Relaxed structures from a DFT study of O at the Σ7 (321)[-111] symmetric tilt grain boundary in fcc Ir

They can include metastable forms and reference structures, such as a clean host or a free molecule. Learned potentials proposed many of the starting structures, and made any amorphous part.

A periodic cell (143 Ir and 1 O atoms), relaxed in r2SCAN with the first 24 atoms held:
144
Lattice="8.8796 -4.1531 0 2.2199 8.3061 0 0 0 25.2326" pbc="T T T"
Ir 6.044 -2.515 0.535
Ir 3.824 1.638 0.535
Ir 1.605 5.791 0.535
Ir 3.997 -0.877 0.887
Ir 1.778 3.276 0.887
Ir 8.437 3.276 0.887
Ir 1.645 0.376 1.403
Ir 8.305 0.376 1.403
Ir 6.084 4.529 1.403
Ir 8.294 -2.226 1.959
Ir 6.074 1.927 1.959
Ir 3.854 6.08 1.959
Ir 4.964 -2.226 23.273
Ir 2.744 1.927 23.273
Ir 9.404 1.927 23.273
Ir 4.974 0.376 23.83
Ir 2.755 4.529 23.83
Ir 9.414 4.529 23.83
Ir 7.328 -0.877 24.346
Ir 5.107 3.276 24.346
Ir 2.888 7.429 24.346
Ir 0.495 1.638 24.697
Ir 7.154 1.638 24.697
Ir 4.934 5.791 24.697
Ir 6.105 -0.739 2.47
Ir 3.889 3.413 2.471
Ir 10.545 3.416 2.47
Ir 3.875 0.727 2.971
Ir 1.651 4.889 2.972
Ir 8.313 4.887 2.974
Ir 1.658 2.23 3.473
Ir 8.312 2.222 3.477
Ir 6.093 6.37 3.473
Ir 1.665 -0.436 3.991
Ir 8.323 -0.439 3.991
Ir 6.105 3.711 3.995
Ir 8.318 -3.11 4.503
Ir 6.098 1.035 4.501
Ir 3.878 5.195 4.5
Ir 6.108 -1.636 5.047
Ir 3.907 2.514 5.04
Ir 10.541 2.521 5.046
Ir 1.667 3.995 5.54
Ir 8.33 3.999 5.546
Ir 3.885 -0.166 5.552
Ir 1.651 1.334 6.009
Ir 8.31 1.331 6.033
Ir 6.092 5.479 6.036
Ir 8.325 -1.316 6.581
Ir 6.125 2.821 6.578
Ir 3.87 6.982 6.581
Ir 3.877 4.305 7.042
Ir 6.095 0.165 7.07
Ir 10.518 4.324 7.072
Ir 6.1 -2.529 7.587
Ir 3.873 1.632 7.566
Ir 1.647 5.794 7.569
Ir 3.875 -1.04 8.119
Ir 1.662 3.142 8.101
Ir 8.367 3.108 8.137
Ir 1.632 0.577 8.505
Ir 8.323 0.483 8.628
Ir 6.113 4.584 8.61
Ir 3.885 5.935 9.091
Ir 8.3 -2.204 9.153
Ir 6.104 1.933 9.151
Ir 3.891 3.392 9.637
Ir 6.097 -0.72 9.653
O 3.018 7.581 9.715
Ir 3.843 0.733 10.144
Ir 1.633 4.927 10.143
Ir 8.315 4.894 10.118
Ir 8.386 2.248 10.645
Ir 1.662 2.243 10.657
Ir 6.115 6.375 10.671
Ir 8.328 -0.361 11.221
Ir 6.13 3.771 11.213
Ir 1.738 -0.269 11.468
Ir 8.227 -3.28 11.677
Ir 3.788 5.076 11.694
Ir 5.955 0.859 11.76
Ir 10.622 2.542 11.996
Ir 6.172 -1.66 12.08
Ir 3.93 2.535 12.069
Ir 9.492 -1.629 13.145
Ir 7.288 2.504 13.138
Ir 5.099 6.654 13.203
Ir 9.367 0.925 13.521
Ir 7.116 5.015 13.511
Ir 2.719 0.909 13.575
Ir 5.04 -0.387 14.036
Ir 2.794 3.745 14.033
Ir 9.469 3.758 14.004
Ir 7.25 -1.936 14.576
Ir 5.027 2.215 14.568
Ir 2.8 6.372 14.553
Ir 0.565 0.74 15.086
Ir 7.23 0.735 15.086
Ir 4.997 4.876 15.101
Ir 2.791 -0.745 15.623
Ir 9.443 -0.738 15.591
Ir 7.231 3.408 15.593
Ir 5.012 -2.23 16.096
Ir 2.787 1.933 16.126
Ir 9.452 1.931 16.096
Ir 5.006 0.437 16.625
Ir 2.781 4.592 16.618
Ir 9.443 4.59 16.61
Ir 7.223 -1.044 17.125
Ir 5.007 3.103 17.128
Ir 2.786 7.26 17.118
Ir 0.555 1.633 17.661
Ir 7.216 1.631 17.662
Ir 4.994 5.78 17.668
Ir 2.776 0.155 18.177
Ir 9.436 0.156 18.168
Ir 7.217 4.304 18.168
Ir 5.008 -1.336 18.655
Ir 2.789 2.823 18.663
Ir 9.45 2.821 18.652
Ir 7.211 -2.831 19.198
Ir 4.992 1.321 19.204
Ir 2.771 5.477 19.201
Ir 0.562 -0.163 19.683
Ir 7.223 -0.165 19.685
Ir 5.004 3.987 19.687
Ir 9.443 -1.64 20.191
Ir 7.225 2.511 20.192
Ir 5.004 6.664 20.195
Ir 2.775 1.035 20.732
Ir 9.435 1.035 20.728
Ir 7.215 5.187 20.729
Ir 5 -0.448 21.237
Ir 2.781 3.707 21.238
Ir 9.44 3.707 21.236
Ir 7.208 -1.938 21.761
Ir 4.989 2.214 21.765
Ir 2.768 6.369 21.762
Ir 0.547 0.732 22.258
Ir 7.208 0.731 22.258
Ir 4.988 4.883 22.259
Ir 2.78 -0.743 22.762
Ir 9.439 -0.742 22.761
Ir 7.22 3.41 22.762

A periodic cell (143 Ir and 1 O atoms), relaxed in r2SCAN with the first 24 atoms held:
144
Lattice="8.8796 -4.1531 0 2.2199 8.3061 0 0 0 25.2326" pbc="T T T"
Ir 6.044 -2.515 0.535
Ir 3.824 1.638 0.535
Ir 1.605 5.791 0.535
Ir 3.997 -0.877 0.887
Ir 1.778 3.276 0.887
Ir 8.437 3.276 0.887
Ir 1.645 0.376 1.403
Ir 8.305 0.376 1.403
Ir 6.084 4.529 1.403
Ir 8.294 -2.226 1.959
Ir 6.074 1.927 1.959
Ir 3.854 6.08 1.959
Ir 4.964 -2.226 23.273
Ir 2.744 1.927 23.273
Ir 9.404 1.927 23.273
Ir 4.974 0.376 23.83
Ir 2.755 4.529 23.83
Ir 9.414 4.529 23.83
Ir 7.328 -0.877 24.346
Ir 5.107 3.276 24.346
Ir 2.888 7.429 24.346
Ir 0.495 1.638 24.697
Ir 7.154 1.638 24.697
Ir 4.934 5.791 24.697
Ir 6.11 -0.731 2.471
Ir 3.891 3.42 2.474
Ir 10.551 3.423 2.472
Ir 3.881 0.744 2.977
Ir 1.661 4.897 2.977
Ir 8.321 4.898 2.978
Ir 1.659 2.232 3.47
Ir 8.319 2.234 3.473
Ir 6.1 6.387 3.475
Ir 1.67 -0.428 4.007
Ir 8.33 -0.424 3.999
Ir 6.111 3.731 4.003
Ir 8.327 -3.092 4.51
Ir 6.108 1.06 4.509
Ir 3.888 5.214 4.502
Ir 6.113 -1.607 5.044
Ir 3.897 2.541 5.042
Ir 10.554 2.541 5.044
Ir 1.675 4.02 5.55
Ir 3.9 -0.117 5.561
Ir 8.335 4.024 5.554
Ir 1.663 1.358 6.033
Ir 8.325 1.361 6.034
Ir 6.104 5.519 6.039
Ir 8.344 -1.296 6.586
Ir 6.122 2.864 6.589
Ir 3.905 7.018 6.58
Ir 6.126 0.205 7.078
Ir 10.55 4.349 7.07
Ir 3.891 4.354 7.063
Ir 6.114 -2.474 7.576
Ir 3.894 1.673 7.578
Ir 1.672 5.826 7.574
Ir 3.902 -0.981 8.115
Ir 8.338 3.149 8.113
Ir 1.68 3.164 8.105
Ir 1.672 0.492 8.627
Ir 8.333 0.488 8.623
Ir 6.092 4.648 8.62
Ir 3.912 6.129 9.147
Ir 8.35 -2.176 9.164
Ir 6.133 1.992 9.181
Ir 6.147 -0.669 9.644
Ir 10.582 3.44 9.647
Ir 3.868 3.469 9.603
Ir 1.689 4.934 10.127
Ir 8.333 4.931 10.122
Ir 3.883 0.82 10.181
Ir 3.957 -1.842 10.617
Ir 1.725 2.316 10.673
Ir 8.373 2.286 10.687
Ir 1.696 -0.33 11.187
Ir 8.352 -0.314 11.223
Ir 6.163 3.893 11.232
Ir 8.186 -3.317 11.756
Ir 5.952 0.872 11.776
Ir 6.187 -1.633 12.071
Ir 3.958 2.687 12.091
O 4.529 4.664 12.094
Ir 1.838 6.638 12.063
Ir 4.98 6.508 13.041
Ir 9.478 -1.656 13.133
Ir 7.273 2.501 13.143
Ir 2.683 0.831 13.426
Ir 9.373 0.879 13.515
Ir 7.165 5.043 13.56
Ir 4.968 -0.455 14.002
Ir 9.468 3.702 14.005
Ir 2.74 3.613 14.155
Ir 2.781 6.284 14.545
Ir 7.237 -1.974 14.56
Ir 5.004 2.178 14.56
Ir 0.567 0.682 15.05
Ir 7.182 0.692 15.062
Ir 4.981 4.841 15.095
Ir 2.75 -0.797 15.542
Ir 9.414 -0.789 15.593
Ir 7.21 3.366 15.594
Ir 4.986 -2.261 16.094
Ir 2.769 1.868 16.12
Ir 9.424 1.883 16.089
Ir 4.978 0.391 16.604
Ir 9.431 4.549 16.593
Ir 2.764 4.556 16.629
Ir 7.2 -1.081 17.112
Ir 4.994 3.069 17.121
Ir 2.764 7.224 17.113
Ir 0.54 1.594 17.651
Ir 7.198 1.594 17.651
Ir 4.978 5.755 17.657
Ir 2.76 0.112 18.14
Ir 9.423 0.122 18.163
Ir 7.206 4.278 18.163
Ir 9.434 2.79 18.645
Ir 4.989 -1.363 18.652
Ir 2.777 2.787 18.656
Ir 7.2 -2.858 19.186
Ir 4.981 1.293 19.19
Ir 2.758 5.453 19.201
Ir 0.552 -0.19 19.677
Ir 7.211 -0.191 19.678
Ir 4.993 3.966 19.68
Ir 9.433 -1.665 20.184
Ir 7.214 2.489 20.184
Ir 4.993 6.638 20.192
Ir 2.768 1.011 20.716
Ir 9.426 1.017 20.723
Ir 7.208 5.171 20.724
Ir 4.994 -0.462 21.235
Ir 2.774 3.689 21.231
Ir 9.433 3.691 21.231
Ir 7.202 -1.952 21.756
Ir 4.981 2.2 21.756
Ir 2.761 6.356 21.763
Ir 0.543 0.721 22.253
Ir 7.202 0.722 22.255
Ir 4.982 4.873 22.258
Ir 2.775 -0.75 22.757
Ir 9.436 -0.751 22.754
Ir 7.215 3.401 22.756

A slab (143 Ir and 1 O atoms), relaxed in r2SCAN with the first 24 atoms held:
144
Lattice="8.8796 -4.1531 0 2.2199 8.3061 0 0 0 37.08" pbc="T T F"
Ir 4.966 -2.221 16.586
Ir 2.746 1.932 16.586
Ir 9.406 1.932 16.586
Ir 4.966 0.387 17.135
Ir 2.747 4.539 17.135
Ir 9.406 4.539 17.135
Ir 7.329 -0.869 17.655
Ir 5.109 3.284 17.655
Ir 2.889 7.437 17.655
Ir 0.492 1.646 18.005
Ir 7.152 1.646 18.005
Ir 4.932 5.799 18.005
Ir 6.042 -2.507 19.076
Ir 3.822 1.646 19.076
Ir 1.602 5.799 19.076
Ir 3.999 -0.869 19.426
Ir 1.779 3.284 19.426
Ir 8.438 3.284 19.426
Ir 1.636 0.387 19.946
Ir 8.297 0.386 19.946
Ir 6.076 4.539 19.946
Ir 8.296 -2.221 20.495
Ir 6.076 1.932 20.495
Ir 3.856 6.085 20.495
Ir 9.524 -1.605 6.496
Ir 7.304 2.548 6.496
Ir 5.084 6.701 6.496
Ir 2.787 1.036 6.933
Ir 9.447 1.036 6.933
Ir 7.227 5.189 6.933
Ir 4.988 -0.463 7.405
Ir 2.768 3.69 7.404
Ir 9.428 3.69 7.405
Ir 7.228 -1.944 7.844
Ir 5.008 2.21 7.844
Ir 2.788 6.363 7.844
Ir 0.525 0.702 8.301
Ir 7.185 0.702 8.302
Ir 4.965 4.855 8.301
Ir 2.756 -0.736 8.905
Ir 9.416 -0.736 8.905
Ir 7.196 3.417 8.905
Ir 5.002 -2.207 9.433
Ir 2.782 1.946 9.433
Ir 9.441 1.946 9.434
Ir 5.008 0.461 9.933
Ir 2.788 4.614 9.933
Ir 9.448 4.614 9.933
Ir 7.225 -1.017 10.425
Ir 5.005 3.137 10.425
Ir 2.785 7.29 10.425
Ir 0.545 1.647 10.956
Ir 7.205 1.647 10.956
Ir 4.985 5.8 10.956
Ir 2.765 0.162 11.446
Ir 9.425 0.162 11.446
Ir 7.205 4.315 11.446
Ir 4.995 -1.328 11.952
Ir 2.775 2.825 11.952
Ir 9.435 2.825 11.952
Ir 7.204 -2.829 12.494
Ir 4.984 1.324 12.494
Ir 2.764 5.478 12.493
Ir 0.559 -0.159 12.984
Ir 7.219 -0.159 12.984
Ir 4.999 3.994 12.984
Ir 9.439 -1.636 13.5
Ir 7.219 2.517 13.499
Ir 4.999 6.67 13.499
Ir 2.776 1.043 14.031
Ir 9.436 1.043 14.031
Ir 7.216 5.196 14.031
Ir 4.998 -0.442 14.543
Ir 2.778 3.711 14.542
Ir 9.437 3.711 14.543
Ir 7.205 -1.934 15.062
Ir 4.984 2.219 15.061
Ir 2.765 6.372 15.061
Ir 0.547 0.732 15.56
Ir 7.207 0.732 15.559
Ir 4.987 4.885 15.559
Ir 2.777 -0.742 16.059
Ir 9.436 -0.742 16.059
Ir 7.217 3.411 16.059
Ir 6.107 -0.741 21.023
Ir 3.887 3.413 21.024
Ir 10.547 3.413 21.018
Ir 3.874 0.734 21.519
Ir 1.658 4.889 21.52
Ir 8.318 4.888 21.517
Ir 1.655 2.222 22.019
Ir 8.314 2.222 22.015
Ir 6.092 6.378 22.02
Ir 1.667 -0.441 22.547
Ir 8.33 -0.439 22.532
Ir 6.11 3.716 22.536
Ir 6.105 1.043 23.044
Ir 8.32 -3.116 23.06
Ir 3.883 5.198 23.05
Ir 6.108 -1.634 23.579
Ir 3.89 2.525 23.585
Ir 10.546 2.518 23.583
Ir 3.883 -0.154 24.096
Ir 1.67 4.001 24.098
Ir 8.322 3.989 24.094
Ir 1.652 1.34 24.59
Ir 8.317 1.326 24.584
Ir 6.091 5.476 24.585
Ir 8.328 -1.327 25.13
Ir 6.103 2.823 25.118
Ir 3.885 6.988 25.14
Ir 6.101 0.158 25.624
Ir 3.879 4.317 25.643
Ir 10.537 4.321 25.619
Ir 6.099 -2.512 26.117
Ir 3.881 1.634 26.117
Ir 1.664 5.812 26.133
Ir 3.889 -1.024 26.645
Ir 1.684 3.125 26.651
Ir 8.344 3.14 26.659
Ir 8.345 0.467 27.132
Ir 6.121 4.61 27.145
Ir 1.667 0.444 27.186
Ir 8.331 -2.216 27.64
Ir 6.086 1.931 27.631
Ir 3.876 6.107 27.676
Ir 6.081 -0.74 28.157
Ir 3.869 3.438 28.175
Ir 10.527 3.402 28.246
Ir 1.658 4.898 28.715
Ir 3.836 0.676 28.788
Ir 8.318 4.837 28.791
Ir 1.686 2.216 29.233
Ir 8.305 2.185 29.16
Ir 6.156 6.358 29.183
Ir 8.344 -0.407 29.65
Ir 6.107 3.683 29.657
Ir 1.607 -0.364 29.764
Ir 8.32 -2.986 30.109
Ir 6.102 1.029 30.14
Ir 3.948 5.082 30.256
Ir 6.204 -1.559 30.579
Ir 3.994 2.546 30.567
O 3.564 6.656 31.182

A slab (143 Ir and 1 O atoms), relaxed in r2SCAN with the first 24 atoms held:
144
Lattice="8.8796 -4.1531 0 2.2199 8.3061 0 0 0 37.08" pbc="T T F"
Ir 4.966 -2.221 16.586
Ir 2.746 1.932 16.586
Ir 9.406 1.932 16.586
Ir 4.966 0.387 17.135
Ir 2.747 4.539 17.135
Ir 9.406 4.539 17.135
Ir 7.329 -0.869 17.655
Ir 5.109 3.284 17.655
Ir 2.889 7.437 17.655
Ir 0.492 1.646 18.005
Ir 7.152 1.646 18.005
Ir 4.932 5.799 18.005
Ir 6.042 -2.507 19.076
Ir 3.822 1.646 19.076
Ir 1.602 5.799 19.076
Ir 3.999 -0.869 19.426
Ir 1.779 3.284 19.426
Ir 8.438 3.284 19.426
Ir 1.636 0.387 19.946
Ir 8.297 0.386 19.946
Ir 6.076 4.539 19.946
Ir 8.296 -2.221 20.495
Ir 6.076 1.932 20.495
Ir 3.856 6.085 20.495
Ir 9.526 -1.605 6.496
Ir 7.306 2.548 6.496
Ir 5.086 6.701 6.496
Ir 2.789 1.036 6.933
Ir 9.449 1.036 6.933
Ir 7.229 5.189 6.933
Ir 4.989 -0.463 7.404
Ir 2.77 3.69 7.404
Ir 9.429 3.69 7.405
Ir 7.229 -1.944 7.844
Ir 5.009 2.21 7.844
Ir 2.789 6.363 7.844
Ir 0.527 0.702 8.301
Ir 7.187 0.702 8.301
Ir 4.967 4.855 8.301
Ir 2.757 -0.736 8.905
Ir 9.417 -0.736 8.905
Ir 7.197 3.417 8.905
Ir 5.003 -2.207 9.434
Ir 2.783 1.946 9.434
Ir 9.443 1.946 9.434
Ir 5.009 0.461 9.933
Ir 2.789 4.614 9.933
Ir 9.449 4.614 9.933
Ir 7.226 -1.017 10.425
Ir 5.006 3.137 10.425
Ir 2.786 7.29 10.425
Ir 0.546 1.647 10.956
Ir 7.206 1.647 10.956
Ir 4.986 5.8 10.956
Ir 2.766 0.162 11.446
Ir 9.426 0.162 11.446
Ir 7.206 4.315 11.446
Ir 4.996 -1.328 11.952
Ir 2.776 2.825 11.952
Ir 9.436 2.825 11.952
Ir 7.205 -2.829 12.494
Ir 4.985 1.325 12.494
Ir 2.765 5.478 12.493
Ir 0.56 -0.159 12.984
Ir 7.22 -0.159 12.984
Ir 5 3.995 12.984
Ir 9.44 -1.636 13.5
Ir 7.22 2.517 13.499
Ir 5 6.67 13.5
Ir 2.777 1.043 14.032
Ir 9.437 1.043 14.032
Ir 7.217 5.196 14.031
Ir 4.998 -0.442 14.543
Ir 2.778 3.711 14.542
Ir 9.438 3.711 14.543
Ir 7.205 -1.934 15.062
Ir 4.985 2.219 15.061
Ir 2.765 6.373 15.061
Ir 0.547 0.732 15.56
Ir 7.207 0.732 15.559
Ir 4.987 4.884 15.56
Ir 2.777 -0.742 16.06
Ir 9.437 -0.742 16.059
Ir 7.217 3.411 16.059
Ir 6.106 -0.741 21.024
Ir 3.886 3.411 21.024
Ir 10.547 3.411 21.018
Ir 3.875 0.735 21.523
Ir 1.658 4.887 21.522
Ir 8.319 4.888 21.519
Ir 1.654 2.219 22.02
Ir 8.314 2.221 22.013
Ir 6.092 6.374 22.017
Ir 1.669 -0.437 22.541
Ir 8.329 -0.441 22.537
Ir 6.109 3.714 22.535
Ir 6.105 1.046 23.046
Ir 3.885 5.198 23.049
Ir 8.323 -3.118 23.059
Ir 6.107 -1.635 23.577
Ir 3.889 2.522 23.585
Ir 10.545 2.517 23.581
Ir 3.885 -0.158 24.097
Ir 1.669 4.003 24.097
Ir 8.324 3.992 24.092
Ir 1.656 1.334 24.604
Ir 8.317 1.328 24.584
Ir 6.093 5.481 24.588
Ir 8.323 -1.325 25.13
Ir 6.105 2.83 25.123
Ir 3.886 6.983 25.128
Ir 6.097 0.159 25.622
Ir 3.884 4.321 25.632
Ir 10.538 4.324 25.621
Ir 6.099 -2.507 26.118
Ir 3.887 1.648 26.13
Ir 1.663 5.811 26.132
Ir 1.673 3.131 26.633
Ir 8.335 3.143 26.648
Ir 3.889 -1.023 26.655
Ir 8.34 0.464 27.127
Ir 1.667 0.452 27.178
Ir 6.13 4.619 27.158
Ir 6.09 1.93 27.635
Ir 8.344 -2.225 27.67
Ir 3.863 6.116 27.672
Ir 6.092 -0.74 28.146
Ir 3.86 3.418 28.157
Ir 10.515 3.39 28.203
Ir 1.657 4.912 28.739
Ir 3.844 0.703 28.773
Ir 8.332 4.848 28.774
Ir 8.303 2.193 29.152
Ir 1.701 2.263 29.207
Ir 6.106 6.389 29.257
Ir 1.686 -0.525 29.748
Ir 8.349 -0.411 29.656
Ir 6.131 3.67 29.669
Ir 6.103 1.036 30.138
Ir 3.982 5.124 30.11
Ir 8.301 -2.993 30.216
Ir 6.194 -1.554 30.565
Ir 3.984 2.563 30.575
O 0.539 0.026 31.205

A slab (144 Ir and 1 O atoms), relaxed in r2SCAN with the first 24 atoms held:
145
Lattice="8.8796 -4.1531 0 2.2199 8.3061 0 0 0 37.08" pbc="T T F"
Ir 4.966 -2.221 16.586
Ir 2.746 1.932 16.586
Ir 9.406 1.932 16.586
Ir 4.966 0.387 17.135
Ir 2.747 4.539 17.135
Ir 9.406 4.539 17.135
Ir 7.329 -0.869 17.655
Ir 5.109 3.284 17.655
Ir 2.889 7.437 17.655
Ir 0.492 1.646 18.005
Ir 7.152 1.646 18.005
Ir 4.932 5.799 18.005
Ir 6.042 -2.507 19.076
Ir 3.822 1.646 19.076
Ir 1.602 5.799 19.076
Ir 3.999 -0.869 19.426
Ir 1.779 3.284 19.426
Ir 8.438 3.284 19.426
Ir 1.636 0.387 19.946
Ir 8.297 0.386 19.946
Ir 6.076 4.539 19.946
Ir 8.296 -2.221 20.495
Ir 6.076 1.932 20.495
Ir 3.856 6.085 20.495
Ir 9.527 -1.605 6.497
Ir 7.307 2.548 6.497
Ir 5.087 6.701 6.497
Ir 2.789 1.036 6.934
Ir 9.449 1.036 6.934
Ir 7.229 5.189 6.934
Ir 4.99 -0.463 7.405
Ir 2.77 3.691 7.405
Ir 9.43 3.691 7.405
Ir 7.23 -1.943 7.845
Ir 5.01 2.21 7.845
Ir 2.79 6.363 7.845
Ir 0.527 0.702 8.302
Ir 7.187 0.702 8.302
Ir 4.967 4.855 8.302
Ir 2.758 -0.736 8.906
Ir 9.418 -0.736 8.906
Ir 7.198 3.417 8.906
Ir 5.004 -2.207 9.434
Ir 2.784 1.946 9.434
Ir 9.443 1.946 9.434
Ir 5.01 0.461 9.933
Ir 2.79 4.614 9.933
Ir 9.449 4.614 9.933
Ir 7.227 -1.016 10.425
Ir 5.007 3.137 10.425
Ir 2.787 7.29 10.425
Ir 0.547 1.647 10.956
Ir 7.206 1.647 10.956
Ir 4.986 5.8 10.956
Ir 2.767 0.162 11.447
Ir 9.427 0.162 11.447
Ir 7.207 4.315 11.447
Ir 4.996 -1.328 11.952
Ir 2.777 2.825 11.952
Ir 9.436 2.825 11.952
Ir 7.205 -2.829 12.494
Ir 4.985 1.325 12.494
Ir 2.765 5.478 12.494
Ir 0.56 -0.159 12.984
Ir 7.22 -0.159 12.985
Ir 5 3.995 12.984
Ir 9.44 -1.636 13.5
Ir 7.22 2.517 13.5
Ir 5 6.67 13.5
Ir 2.777 1.043 14.031
Ir 9.437 1.043 14.032
Ir 7.217 5.196 14.032
Ir 4.998 -0.442 14.543
Ir 2.779 3.711 14.543
Ir 9.438 3.711 14.543
Ir 7.205 -1.934 15.062
Ir 4.985 2.219 15.062
Ir 2.766 6.372 15.062
Ir 0.548 0.732 15.559
Ir 7.207 0.732 15.559
Ir 4.987 4.885 15.56
Ir 2.777 -0.742 16.06
Ir 9.437 -0.742 16.059
Ir 7.217 3.411 16.059
Ir 6.107 -0.741 21.02
Ir 3.888 3.411 21.022
Ir 10.547 3.413 21.02
Ir 3.875 0.733 21.52
Ir 1.656 4.886 21.519
Ir 8.317 4.887 21.522
Ir 1.654 2.223 22.021
Ir 8.314 2.219 22.017
Ir 6.095 6.373 22.019
Ir 1.67 -0.44 22.538
Ir 8.326 -0.445 22.54
Ir 6.109 3.713 22.537
Ir 8.326 -3.111 23.05
Ir 3.886 5.195 23.048
Ir 6.102 1.043 23.05
Ir 6.109 -1.635 23.582
Ir 3.891 2.518 23.582
Ir 10.549 2.52 23.579
Ir 3.89 -0.159 24.099
Ir 1.665 3.995 24.093
Ir 8.331 3.996 24.1
Ir 1.655 1.324 24.587
Ir 8.314 1.327 24.574
Ir 6.095 5.478 24.588
Ir 8.327 -1.327 25.137
Ir 6.111 2.825 25.133
Ir 3.888 6.977 25.125
Ir 6.099 0.164 25.635
Ir 3.88 4.314 25.632
Ir 10.541 4.311 25.64
Ir 6.097 -2.503 26.12
Ir 3.881 1.647 26.125
Ir 1.649 5.782 26.108
Ir 3.893 -1.017 26.667
Ir 1.674 3.133 26.652
Ir 8.344 3.13 26.656
Ir 1.682 0.456 27.145
Ir 8.339 0.445 27.176
Ir 6.119 4.621 27.155
Ir 3.874 6.098 27.634
Ir 8.336 -2.213 27.658
Ir 6.118 1.945 27.653
Ir 6.079 -0.729 28.165
Ir 3.866 3.425 28.166
Ir 10.533 3.433 28.184
Ir 8.294 4.844 28.73
Ir 3.861 0.703 28.787
Ir 1.638 4.854 28.778
Ir 1.71 2.211 29.202
Ir 8.343 2.205 29.222
Ir 6.139 6.368 29.284
Ir 1.67 -0.46 29.661
Ir 6.094 3.711 29.678
Ir 8.33 -0.413 29.751
Ir 6.095 1.089 30.144
Ir 3.899 5.194 30.144
Ir 8.341 -3.156 30.233
Ir 6.177 -1.634 30.561
Ir 10.654 2.548 30.583
Ir 3.974 2.564 30.585
O 8.022 -1.561 31.439

A slab (143 Ir and 1 O atoms), relaxed in r2SCAN with the first 24 atoms held:
144
Lattice="8.8796 -4.1531 0 2.2199 8.3061 0 0 0 37.08" pbc="T T F"
Ir 4.966 -2.221 16.586
Ir 2.746 1.932 16.586
Ir 9.406 1.932 16.586
Ir 4.966 0.387 17.135
Ir 2.747 4.539 17.135
Ir 9.406 4.539 17.135
Ir 7.329 -0.869 17.655
Ir 5.109 3.284 17.655
Ir 2.889 7.437 17.655
Ir 0.492 1.646 18.005
Ir 7.152 1.646 18.005
Ir 4.932 5.799 18.005
Ir 6.042 -2.507 19.076
Ir 3.822 1.646 19.076
Ir 1.602 5.799 19.076
Ir 3.999 -0.869 19.426
Ir 1.779 3.284 19.426
Ir 8.438 3.284 19.426
Ir 1.636 0.387 19.946
Ir 8.297 0.386 19.946
Ir 6.076 4.539 19.946
Ir 8.296 -2.221 20.495
Ir 6.076 1.932 20.495
Ir 3.856 6.085 20.495
Ir 9.525 -1.605 6.496
Ir 7.305 2.548 6.496
Ir 5.085 6.701 6.496
Ir 2.788 1.036 6.933
Ir 9.448 1.036 6.933
Ir 7.228 5.189 6.933
Ir 4.988 -0.463 7.405
Ir 2.769 3.69 7.405
Ir 9.428 3.69 7.405
Ir 7.228 -1.944 7.844
Ir 5.008 2.209 7.844
Ir 2.788 6.362 7.844
Ir 0.526 0.702 8.302
Ir 7.186 0.702 8.302
Ir 4.966 4.855 8.301
Ir 2.757 -0.736 8.905
Ir 9.416 -0.736 8.905
Ir 7.196 3.417 8.905
Ir 5.002 -2.207 9.434
Ir 2.782 1.946 9.434
Ir 9.442 1.946 9.434
Ir 5.008 0.461 9.933
Ir 2.788 4.614 9.933
Ir 9.448 4.614 9.933
Ir 7.225 -1.017 10.425
Ir 5.005 3.137 10.425
Ir 2.786 7.289 10.425
Ir 0.545 1.647 10.956
Ir 7.205 1.647 10.956
Ir 4.985 5.8 10.956
Ir 2.766 0.162 11.446
Ir 9.426 0.162 11.446
Ir 7.206 4.315 11.446
Ir 4.995 -1.328 11.952
Ir 2.776 2.825 11.952
Ir 9.435 2.825 11.952
Ir 7.204 -2.829 12.493
Ir 4.984 1.324 12.493
Ir 2.764 5.478 12.494
Ir 0.559 -0.159 12.984
Ir 7.219 -0.159 12.984
Ir 4.999 3.994 12.984
Ir 9.439 -1.636 13.5
Ir 7.219 2.517 13.499
Ir 5 6.67 13.5
Ir 2.776 1.043 14.031
Ir 9.436 1.043 14.032
Ir 7.216 5.196 14.031
Ir 4.998 -0.442 14.543
Ir 2.778 3.711 14.542
Ir 9.438 3.711 14.543
Ir 7.205 -1.934 15.062
Ir 4.985 2.22 15.062
Ir 2.765 6.372 15.062
Ir 0.547 0.732 15.559
Ir 7.207 0.732 15.56
Ir 4.987 4.885 15.559
Ir 2.777 -0.742 16.06
Ir 9.436 -0.742 16.06
Ir 7.216 3.411 16.059
Ir 6.106 -0.739 21.019
Ir 3.887 3.411 21.021
Ir 10.547 3.413 21.02
Ir 3.873 0.735 21.522
Ir 1.657 4.886 21.52
Ir 8.317 4.887 21.519
Ir 1.654 2.22 22.019
Ir 8.314 2.221 22.016
Ir 6.097 6.378 22.022
Ir 1.665 -0.444 22.548
Ir 8.328 -0.439 22.532
Ir 6.106 3.716 22.537
Ir 8.323 -3.107 23.044
Ir 6.104 1.044 23.045
Ir 3.884 5.197 23.052
Ir 6.11 -1.632 23.577
Ir 3.887 2.52 23.583
Ir 10.544 2.517 23.577
Ir 3.89 -0.145 24.11
Ir 1.668 3.997 24.098
Ir 8.327 3.997 24.095
Ir 1.652 1.331 24.587
Ir 8.309 1.327 24.578
Ir 6.092 5.48 24.586
Ir 8.327 -1.328 25.119
Ir 6.097 2.83 25.124
Ir 3.889 6.979 25.13
Ir 6.108 0.168 25.64
Ir 3.877 4.32 25.628
Ir 10.541 4.309 25.63
Ir 6.102 -2.508 26.115
Ir 3.879 1.648 26.131
Ir 1.662 5.8 26.114
Ir 3.892 -1.023 26.648
Ir 8.332 3.134 26.643
Ir 1.693 3.159 26.658
Ir 1.69 0.464 27.126
Ir 8.325 0.456 27.141
Ir 6.096 4.615 27.16
Ir 8.349 -2.205 27.631
Ir 6.1 1.945 27.637
Ir 3.901 6.068 27.718
Ir 6.087 -0.751 28.157
Ir 10.529 3.398 28.17
Ir 3.852 3.459 28.27
Ir 1.626 4.893 28.737
Ir 8.294 4.867 28.75
Ir 3.838 0.692 28.803
Ir 1.669 2.216 29.186
Ir 8.32 2.217 29.224
Ir 6.133 6.356 29.181
Ir 1.604 -0.442 29.644
Ir 6.129 3.67 29.647
Ir 8.333 -0.477 29.669
Ir 8.31 -3.1 30.128
Ir 6.158 1.011 30.135
Ir 6.184 -1.599 30.58
Ir 4.083 2.466 30.636
Ir 10.615 2.603 30.576
O 3.45 2.767 32.188
